Relaxed structures: R-3m RbHoS2(0001) on P63mc CdS(0001)A

4 cells of RbHoS2(0001) on 4 of CdS(0001)A, with [11-20] along [11-20]; the film is strained by +3.1% and +3.1% in the plane and −2.2% along its normal. The learned potential PET-MAD placed the film on the substrate, for up to three pairs of terminations. DFT then relaxed up to 6 Å on each side of the interface, with the rest of the substrate held and the rest of the film rigid, and the same atoms of each slab alone.

The interface (28 Cd, 12 Ho, 12 Rb and 52 S atoms), relaxed in r2SCAN+rVV10:
104
Lattice="8.2985 0 0 -4.1492 7.1867 0 0 0 60.48" pbc="T T F"
S 2.058 1.144 6.519
S -0.062 4.819 6.522
S 4.183 4.824 6.524
Cd 0.375 2.621 7.504
Cd 3.745 2.622 7.5
Cd 2.059 5.546 7.499
Cd -2.087 5.992 7.481
S -0.014 2.397 9.994
S 4.146 2.396 9.992
S -2.083 5.993 10.045
S 2.067 5.999 9.99
Cd 2.066 1.191 10.827
Cd 6.214 1.201 10.826
Cd -0.017 4.802 10.826
Cd 4.15 4.799 10.826
S 2.075 1.198 13.368
S 6.224 1.198 13.368
S 0 4.791 13.368
S 4.149 4.791 13.368
Cd 0 2.396 14.207
Cd 4.149 2.396 14.207
Cd -2.075 5.989 14.207
Cd 2.075 5.989 14.207
S 0 2.396 16.748
S 4.149 2.396 16.748
S -2.075 5.989 16.748
S 2.075 5.989 16.748
Cd 2.075 1.198 17.588
Cd 6.224 1.198 17.588
Cd 0 4.791 17.588
Cd 4.149 4.791 17.588
S 2.075 1.198 20.128
S 6.224 1.198 20.128
S 0 4.791 20.128
S 4.149 4.791 20.128
Cd 0 2.396 20.968
Cd 4.149 2.396 20.968
Cd -2.075 5.989 20.968
Cd 2.075 5.989 20.968
S 0 2.396 23.509
S 4.149 2.396 23.509
S -2.075 5.989 23.509
S 2.075 5.989 23.509
Cd 6.222 1.228 24.226
Cd -0.028 4.778 24.24
Cd 4.174 4.777 24.235
Cd 2.073 1.196 24.614
S 6.229 1.186 26.748
S -0.009 4.777 26.767
S 4.183 4.77 26.762
Cd 2.09 5.961 26.916
S 2.081 1.183 27.357
Cd -0.185 2.479 27.884
Cd 4.353 2.479 27.892
Cd -2.064 5.758 27.946
S 6.239 3.563 29.405
Rb -0.008 3.493 32.159
Rb 4.233 3.495 32.164
S 2.115 2.284 34.222
S 6.266 2.281 34.251
S 0.04 5.841 34.27
S 4.195 5.842 34.272
Ho 0.043 1.044 35.61
Ho 4.188 1.044 35.609
Ho -2.032 4.682 35.669
Ho 2.116 4.68 35.657
S 0.044 3.449 37.071
S 4.186 3.449 37.07
S -2.034 7.077 37.066
S 2.115 7.073 37.061
Rb 2.116 2.268 39.363
Rb 6.265 2.268 39.363
Rb 0.041 5.861 39.363
Rb 4.191 5.861 39.363
S 0.041 1.068 41.668
S 4.19 1.068 41.668
S -2.034 4.662 41.668
S 2.115 4.662 41.668
Ho 0.041 3.466 43.081
Ho 4.191 3.466 43.081
Ho -2.033 7.059 43.081
Ho 2.116 7.059 43.081
S 2.116 2.267 44.494
S 6.266 2.267 44.494
S 0.042 5.86 44.494
S 4.191 5.86 44.494
Rb 0.042 1.07 46.798
Rb 4.191 1.07 46.798
Rb -2.033 4.663 46.798
Rb 2.116 4.663 46.798
S 0.039 3.484 49.085
S 4.189 3.484 49.085
S -2.035 7.039 49.086
S 2.114 7.039 49.086
Ho 2.114 2.241 50.5
Ho 6.263 2.241 50.5
Ho 0.039 5.882 50.558
Ho 4.188 5.882 50.558
S 0.042 1.084 51.937
S 4.191 1.084 51.937
S -2.034 4.645 51.973
S 2.115 4.645 51.973
Rb 0.04 3.431 53.985
Rb 4.19 3.431 53.985

The strained slab of R-3m RbHoS2(0001) alone (12 Ho, 12 Rb and 24 S atoms), relaxed in r2SCAN+rVV10:
48
Lattice="8.2985 0 0 -4.1492 7.1867 0 0 0 35.84" pbc="T T F"
Rb 0.047 3.485 7.077
Rb 4.199 3.485 7.077
S 2.123 2.272 9.038
S 6.273 2.272 9.039
S 0.049 5.839 9.074
S 4.198 5.84 9.074
Ho 0.048 1.028 10.444
Ho 4.197 1.03 10.445
Ho -2.026 4.679 10.499
Ho 2.123 4.68 10.498
S 0.047 3.438 11.89
S 4.197 3.438 11.89
S -2.027 7.069 11.887
S 2.122 7.069 11.887
Rb 2.123 2.258 14.203
Rb 6.272 2.258 14.203
Rb 0.048 5.852 14.203
Rb 4.198 5.852 14.203
S 0.048 1.059 16.508
S 4.197 1.059 16.508
S -2.027 4.652 16.508
S 2.122 4.652 16.508
Ho 0.048 3.456 17.921
Ho 4.198 3.456 17.921
Ho -2.026 7.05 17.921
Ho 2.123 7.05 17.921
S 2.123 2.258 19.334
S 6.272 2.258 19.334
S 0.049 5.851 19.334
S 4.198 5.851 19.334
Rb 0.048 1.06 21.638
Rb 4.198 1.06 21.638
Rb -2.026 4.654 21.638
Rb 2.123 4.654 21.638
S 0.046 3.474 23.925
S 4.196 3.474 23.925
S -2.028 7.03 23.927
S 2.121 7.03 23.927
Ho 2.12 2.232 25.34
Ho 6.27 2.232 25.34
Ho 0.046 5.873 25.398
Ho 4.195 5.873 25.398
S 0.049 1.075 26.777
S 4.198 1.075 26.777
S -2.028 4.635 26.814
S 2.122 4.635 26.814
Rb 0.047 3.422 28.825
Rb 4.197 3.422 28.825
